Relaxed surfaces of Mg5TeO4 (Cmcm)

Miller indices refer to the conventional cell with roughly a = 4.2 Å, b = 32.5 Å, c = 4.2 Å. A slab's termination, or an adsorbate's site, needn't be the most stable one. Unless it was free, the lattice is the bulk crystal's, which may come from another functional.

A (010) slab (10 Mg, 8 O and 2 Te atoms), relaxed in r2SCAN with the first 8 atoms held:
20
Lattice="4.1886 0 0 0 4.1881 0 0 0 27.7361" pbc="T T F"
Mg 0 1.047 11.4
O 2.094 1.047 11.392
O 0 3.141 11.393
Mg 2.094 3.141 11.4
O 0 1.047 13.524
Mg 2.094 1.047 13.481
Mg 0 3.141 13.487
O 2.094 3.141 13.524
Mg 0 1.047 7.202
O 2.094 1.047 7.159
O 0 3.141 7.159
Mg 2.094 3.141 7.202
O 0 1.047 9.292
Mg 2.094 1.047 9.284
Mg 0 3.141 9.284
O 2.094 3.141 9.292
Te 0 3.141 16.99
Mg 0 1.047 18.78
Mg 2.094 3.141 18.78
Te 2.094 1.047 20.57

A (041) slab (30 Mg, 24 O and 6 Te atoms), relaxed in r2SCAN with the first 20 atoms held:
60
Lattice="4.1886 0 0 -2.0943 18.8458 0 0 0 26.528" pbc="T T F"
Mg 2.094 12.772 11.848
O 0 12.738 11.865
Mg 0 17.467 11.856
O 2.094 17.46 11.859
Mg 2.094 7.096 12.326
Mg 2.094 1.416 12.807
O 0 1.454 12.788
O 0 15.578 12.793
Mg 2.094 15.572 12.796
Te 0 5.49 13.123
Te 2.094 9.633 13.405
Mg 0 13.707 13.721
O 2.094 13.669 13.74
O 0 18.39 13.735
Mg 2.094 18.397 13.732
Mg 0 8.027 14.202
Mg 0 2.351 14.68
O 2.094 2.385 14.663
Mg 0 16.502 14.672
O 2.094 16.509 14.669
O 0 17.479 7.274
Mg 2.094 17.446 7.37
Mg 2.094 4.861 8.1
O 2.094 15.587 8.128
Mg 0 15.627 8.161
Te 0 3.319 8.605
O 0 13.762 9.022
Mg 2.094 13.763 9.07
Mg 0 18.421 9.106
O 2.094 18.44 9.104
Te 2.094 7.271 9.488
O 2.094 11.922 9.968
Mg 0 12.009 10.002
O 0 16.536 10.026
Mg 2.094 16.538 10.028
Mg 0 5.57 10.294
Mg 0 0.511 10.946
O 2.094 0.536 10.934
Mg 0 14.67 10.939
O 2.094 14.668 10.942
O 0 0.454 15.586
Mg 2.094 0.452 15.588
O 0 14.587 15.594
Mg 2.094 14.612 15.582
Mg 2.094 9.553 16.234
Mg 2.094 3.114 16.526
O 0 17.433 16.502
Mg 2.094 17.43 16.5
O 0 3.201 16.56
Te 0 7.852 17.04
Mg 0 15.548 17.422
O 2.094 15.529 17.424
Mg 0 1.359 17.458
O 2.094 1.361 17.506
Te 2.094 11.804 17.923
Mg 0 10.262 18.428
Mg 0 18.342 18.367
O 2.094 18.381 18.399
Mg 2.094 16.523 19.158
O 0 16.49 19.254

A (170) slab (40 Mg, 32 O and 8 Te atoms), relaxed in r2SCAN with the first 47 atoms held:
80
Lattice="4.1881 0 0 0 22.3589 0 0 0 29.5618" pbc="T T F"
O 3.141 2.403 11.333
Mg 1.047 21.784 11.521
O 3.141 21.779 11.516
Mg 3.141 9.12 11.618
Mg 1.047 18.814 11.716
O 3.141 18.819 11.72
O 3.141 15.837 11.904
Mg 1.047 15.869 11.932
O 1.047 1.03 12.914
Mg 3.141 0.997 12.886
O 1.047 20.406 13.098
Mg 3.141 20.411 13.102
Mg 1.047 7.746 13.199
O 1.047 17.446 13.302
Mg 3.141 17.441 13.297
O 1.047 14.464 13.485
Mg 3.141 14.492 13.51
Te 1.047 5.02 13.605
Te 3.141 9.1 14.375
Mg 1.047 21.987 14.471
O 3.141 22.015 14.495
Mg 1.047 19.038 14.684
O 3.141 19.032 14.679
Mg 3.141 6.374 14.781
Mg 1.047 16.068 14.878
O 3.141 16.073 14.883
Mg 1.047 13.123 15.095
O 3.141 13.09 15.066
Mg 3.141 20.61 16.049
O 1.047 20.642 16.077
O 1.047 17.66 16.26
Mg 3.141 17.665 16.265
Mg 1.047 5 16.362
O 1.047 14.7 16.464
Mg 3.141 14.694 16.459
O 1.047 11.717 16.648
Mg 3.141 11.746 16.672
Te 1.047 2.273 16.768
Te 3.141 6.354 17.538
Mg 1.047 19.24 17.633
O 3.141 19.269 17.658
Mg 1.047 16.292 17.846
O 3.141 16.286 17.841
Mg 3.141 3.627 17.944
Mg 1.047 13.322 18.041
O 3.141 13.327 18.045
O 3.141 10.344 18.229
O 1.047 19.997 7.288
Mg 3.141 20.004 7.386
Mg 1.047 21.569 8.612
O 3.141 21.613 8.593
Mg 1.047 18.616 8.816
O 3.141 18.579 8.8
Mg 1.047 10.506 9.705
O 1.047 0.813 9.922
Mg 3.141 0.805 9.965
O 1.047 20.2 10.182
Mg 3.141 20.197 10.182
O 1.047 17.206 10.333
Te 1.047 7.78 10.382
Mg 3.141 17.231 10.371
Te 3.141 11.806 10.643
Mg 1.047 2.269 11.336
Mg 1.047 10.488 18.231
O 1.047 17.883 19.221
Mg 3.141 17.877 19.194
O 1.047 14.902 19.382
Mg 3.141 14.911 19.379
Mg 1.047 1.601 19.508
O 1.047 11.934 19.641
Mg 3.141 11.947 19.6
Te 1.047 21.356 20.587
Te 3.141 3.034 20.734
Mg 1.047 16.49 20.745
O 3.141 16.526 20.763
Mg 1.047 13.539 20.952
O 3.141 13.493 20.971
Mg 3.141 0.361 21.467
Mg 3.141 15.103 22.177
O 1.047 15.109 22.275

A (061) slab (40 Mg, 32 O and 8 Te atoms), relaxed in r2SCAN with the first 46 atoms held:
80
Lattice="4.1886 0 0 -2.0943 21.0444 0 0 0 29.8789" pbc="T T F"
Te 2.094 6.334 11.349
Mg 0 13.32 11.371
O 2.094 13.325 11.367
Te 0 2.208 11.81
Mg 0 16.267 11.788
O 2.094 16.261 11.792
Mg 0 19.187 12.225
O 2.094 19.221 12.2
Mg 0 4.896 12.419
O 0 11.615 12.64
Mg 2.094 11.646 12.617
O 0 14.576 13.047
Mg 2.094 14.57 13.051
O 0 17.511 13.473
Mg 2.094 17.517 13.468
Mg 2.094 20.441 13.902
O 0 20.472 13.88
Mg 2.094 6.146 14.1
Mg 0 12.9 14.294
O 2.094 12.866 14.319
Te 2.094 8.835 14.709
Mg 0 15.82 14.731
O 2.094 15.826 14.727
Mg 0 18.767 15.148
Te 0 4.708 15.17
O 2.094 18.762 15.152
Mg 2.094 0.643 15.585
O 0 0.677 15.559
Mg 0 7.397 15.779
O 0 14.116 15.999
Mg 2.094 14.146 15.977
O 0 17.076 16.406
Mg 2.094 17.071 16.411
O 0 20.012 16.832
Mg 2.094 20.017 16.828
O 2.094 1.928 17.239
Mg 0 1.897 17.262
Mg 2.094 8.647 17.459
Mg 0 15.401 17.654
O 2.094 15.366 17.679
Te 2.094 11.335 18.069
Mg 0 18.321 18.091
O 2.094 18.326 18.087
O 0 0.218 18.512
Mg 2.094 0.223 18.508
Te 0 7.209 18.53
O 0 15.455 7.28
Mg 2.094 15.441 7.377
O 2.094 13.746 8.452
Mg 0 13.787 8.477
Mg 0 16.703 8.915
O 2.094 16.742 8.901
O 0 12.094 9.649
Mg 2.094 12.106 9.696
O 0 15.014 10.152
Mg 2.094 15.015 10.156
O 0 17.984 10.532
Mg 2.094 17.953 10.571
Mg 2.094 3.462 10.75
Mg 0 10.549 10.943
O 2.094 10.458 10.923
Mg 2.094 2.997 18.934
O 0 3.09 18.95
Mg 0 9.973 19.339
O 0 16.61 19.341
Mg 2.094 16.632 19.323
O 0 19.582 19.725
Mg 2.094 19.577 19.722
Mg 0 1.443 20.182
O 2.094 1.456 20.226
Mg 2.094 11.939 20.852
Mg 0 17.893 20.966
O 2.094 17.878 20.969
Mg 0 20.809 21.4
O 2.094 20.857 21.428
Te 0 10.446 22.08
Te 2.094 14.472 22.099
Mg 2.094 19.161 22.501
O 0 19.144 22.603
Mg 0 13.078 22.913
